Relaxed surfaces of CeV4O12 (Pbcn)

Miller indices refer to the conventional cell with roughly a = 14.8 Å, b = 7.8 Å, c = 9.9 Å. A slab's termination, or an adsorbate's site, needn't be the most stable one. Unless it was free, the lattice is the bulk crystal's, which may come from another functional.

A (101) slab (8 Ce, 96 O and 32 V atoms), relaxed in r2SCAN with the first 76 atoms held:
136
Lattice="7.8892 0 0 0 17.8211 0 0 0 32.9592" pbc="T T F"
O 3.332 15.053 11.955
O 1.55 10.506 12.146
O 6.845 9.464 12.304
O 0.595 15.903 12.278
O 7.294 0.612 12.447
O 1.044 7.051 12.421
O 6.34 6.008 12.579
O 4.557 1.461 12.77
O 4.32 10.554 12.818
V 4.655 6.273 13.11
V 7.755 6.573 13.481
V 3.81 15.491 13.491
O 4.989 16.652 13.455
O 4.54 7.852 13.564
V 0.711 15.718 13.911
O 7.514 2.556 14.183
O 4.379 14.05 14.339
Ce 6.053 0.723 14.421
Ce 5.781 9.633 14.421
O 7.277 11.441 14.37
O 0.435 14.028 14.354
O 2.395 16.108 14.358
O 2.395 3.159 14.484
O 0.435 5.239 14.488
O 4.379 5.217 14.503
O 7.277 7.826 14.472
O 7.514 16.711 14.659
V 0.711 3.549 14.932
O 4.54 11.415 15.278
O 4.989 2.615 15.387
V 3.81 3.776 15.351
V 7.755 12.694 15.361
V 4.655 12.994 15.732
O 4.32 8.713 16.024
O 4.557 17.806 16.072
O 6.34 13.259 16.263
O 7.294 0.834 16.395
O 1.044 12.216 16.421
O 6.845 9.803 16.538
O 0.595 3.364 16.564
O 1.55 8.761 16.696
O 3.332 4.214 16.887
O 3.569 13.307 16.935
V 3.234 9.025 17.227
V 4.079 0.422 17.608
O 2.9 1.584 17.572
V 0.134 9.326 17.598
O 3.349 10.604 17.681
V 7.178 0.65 18.028
O 0.376 5.308 18.3
O 5.494 1.04 18.475
Ce 1.836 3.475 18.538
Ce 2.108 12.386 18.538
O 0.612 14.194 18.487
O 3.51 16.802 18.456
O 7.455 16.781 18.471
O 5.494 5.911 18.601
O 3.51 7.969 18.62
O 7.455 7.991 18.605
O 0.612 10.578 18.589
O 0.376 1.642 18.776
V 7.178 6.301 19.049
O 3.349 14.168 19.395
O 2.9 5.367 19.504
V 4.079 6.529 19.468
V 0.134 15.446 19.478
V 3.234 15.747 19.849
O 3.569 11.465 20.141
O 3.332 2.737 20.189
O 1.55 16.011 20.38
O 0.595 3.586 20.512
O 6.845 14.969 20.538
O 7.294 6.117 20.681
O 1.044 12.555 20.655
O 6.34 11.513 20.813
O 4.557 6.966 21.004
O 4.219 3.435 7.797
O 4.061 12.433 7.865
O 7.513 12.784 7.966
O 1.61 3.445 8.447
O 6.854 4.14 8.521
V 3.266 3.843 8.974
O 3.295 5.577 9.227
O 3.056 14.532 9.222
V 3.988 13.055 9.306
V 0.22 3.913 9.445
V 7.294 12.973 9.513
O 5.62 13.48 9.821
O 0.343 17.584 9.996
O 0.447 14.234 10.076
O 0.644 5.405 10.226
O 0.591 8.727 10.216
O 5.605 0.795 10.289
O 7.505 11.383 10.337
O 3.604 2.8 10.439
Ce 2.129 6.968 10.427
O 3.412 11.756 10.445
Ce 1.834 15.856 10.374
O 7.834 2.536 10.577
V 7.292 0.893 10.818
O 3.398 8.917 10.816
O 3.041 0.037 10.936
V 4.136 1.279 11.153
V 0.124 9.978 11.236
V 3.24 10.417 11.559
O 3.569 5.956 11.906
O 4.32 16.064 21.053
V 4.649 11.602 21.4
V 7.765 12.042 21.724
V 3.753 2.919 21.806
O 4.848 4.161 22.023
V 0.597 3.306 22.141
O 4.492 13.102 22.143
O 0.056 1.662 22.382
O 4.286 1.399 22.52
O 4.477 10.264 22.514
Ce 5.76 15.052 22.532
Ce 6.055 6.163 22.586
O 0.385 10.637 22.622
O 2.284 3.403 22.67
O 7.298 13.293 22.744
O 7.245 16.614 22.734
O 7.443 7.785 22.883
O 7.546 4.435 22.963
O 2.269 8.54 23.138
V 0.595 9.046 23.446
V 7.669 0.286 23.515
O 4.833 7.488 23.737
V 3.901 8.964 23.653
O 4.594 16.442 23.732
V 4.623 0.355 23.985
O 1.035 0.058 24.439
O 6.279 0.753 24.512
O 0.376 9.235 24.993
O 3.829 9.586 25.094
O 3.671 0.764 25.162

A (001) slab (8 Ce, 96 O and 32 V atoms), relaxed in r2SCAN with the first 100 atoms held:
136
Lattice="7.8892 0 0 0 14.8152 0 0 0 38.4173" pbc="T T F"
O 7.514 9.064 12.601
O 3.569 13.159 12.601
O 0.612 1.532 12.742
O 4.557 5.876 12.742
O 2.395 9.397 13.186
O 6.34 12.825 13.186
O 3.349 1.005 13.483
O 7.294 6.403 13.483
O 4.989 8.443 13.634
O 1.044 13.779 13.634
V 0.711 9.473 13.775
V 4.655 12.75 13.775
O 3.51 3.717 14.167
O 7.455 3.691 14.167
V 0.134 2.021 14.262
V 4.079 5.386 14.262
V 3.81 9.429 14.25
O 0.435 11.124 14.346
O 4.379 11.098 14.346
V 7.755 12.794 14.25
V 3.234 2.065 14.738
V 7.178 5.342 14.738
O 6.845 1.036 14.878
O 2.9 6.372 14.878
O 0.595 8.412 15.03
O 4.54 13.81 15.03
O 1.55 1.99 15.327
O 5.494 5.418 15.327
O 3.332 8.939 15.77
O 7.277 13.284 15.77
O 4.32 1.656 15.912
O 0.376 5.751 15.912
Ce 5.781 0 16.732
Ce 1.836 7.408 16.732
O 0.376 9.064 17.553
O 4.32 13.159 17.553
O 7.277 1.532 17.695
O 3.332 5.876 17.695
O 5.494 9.397 18.138
O 1.55 12.825 18.138
O 4.54 1.005 18.435
O 0.595 6.403 18.435
O 2.9 8.443 18.587
O 6.845 13.779 18.587
V 7.178 9.473 18.727
V 3.234 12.75 18.727
O 0.435 3.691 19.119
O 4.379 3.717 19.119
V 7.755 2.021 19.215
V 3.81 5.386 19.215
V 4.079 9.429 19.203
V 0.134 12.794 19.203
O 3.51 11.098 19.298
O 7.455 11.124 19.298
V 4.655 2.065 19.69
V 0.711 5.342 19.69
O 1.044 1.036 19.831
O 4.989 6.372 19.831
O 7.294 8.412 19.982
O 3.349 13.81 19.982
O 6.34 1.99 20.279
O 2.395 5.418 20.279
O 4.557 8.939 20.723
O 0.612 13.284 20.723
O 3.569 1.656 20.864
O 7.514 5.751 20.864
Ce 2.108 0 21.685
Ce 6.053 7.408 21.685
O 7.514 9.064 22.506
O 3.569 13.159 22.506
O 0.612 1.532 22.647
O 4.557 5.876 22.647
O 2.395 9.397 23.091
O 6.34 12.825 23.091
O 3.349 1.005 23.388
O 7.294 6.403 23.388
O 4.989 8.443 23.539
O 1.044 13.779 23.539
V 0.711 9.473 23.68
V 4.655 12.75 23.68
O 3.51 3.717 24.072
O 7.455 3.691 24.072
V 0.134 2.021 24.167
V 4.079 5.386 24.167
V 3.81 9.429 24.155
V 7.755 12.794 24.155
O 0.435 11.124 24.25
O 4.379 11.098 24.25
V 3.234 2.065 24.642
V 7.178 5.342 24.642
O 6.845 1.036 24.783
O 2.9 6.372 24.783
O 0.595 8.412 24.934
O 4.54 13.81 24.934
O 1.55 1.99 25.231
O 5.494 5.418 25.231
O 3.332 8.939 25.675
O 7.277 13.284 25.675
O 4.32 1.656 25.816
O 0.376 5.751 25.816
O 0.003 1.676 7.972
O 3.948 5.731 7.972
O 4.114 2.125 8.224
O 0.169 5.283 8.224
V 7.816 1.743 9.538
V 3.871 5.664 9.538
V 4.502 2.339 9.732
V 0.557 5.069 9.732
O 6.123 1.698 10.045
O 2.178 5.71 10.045
O 0.554 3.322 10.097
O 4.498 4.086 10.097
O 0.783 0.345 10.218
O 4.728 7.063 10.218
O 3.4 1.395 10.728
O 7.345 6.012 10.728
Ce 2.139 0.103 11.796
Ce 6.084 7.304 11.796
Ce 1.805 7.511 26.621
Ce 5.75 14.712 26.621
O 0.544 8.803 27.69
O 4.489 13.42 27.69
O 3.161 7.753 28.199
O 7.106 14.47 28.199
O 3.391 10.729 28.32
O 7.335 11.493 28.32
O 5.711 9.105 28.372
O 1.766 13.117 28.372
V 7.332 9.746 28.686
V 3.387 12.477 28.686
V 4.018 9.151 28.88
V 0.073 13.072 28.88
O 7.72 9.532 30.194
O 3.775 12.69 30.194
O 3.942 9.084 30.445
O 7.886 13.139 30.445
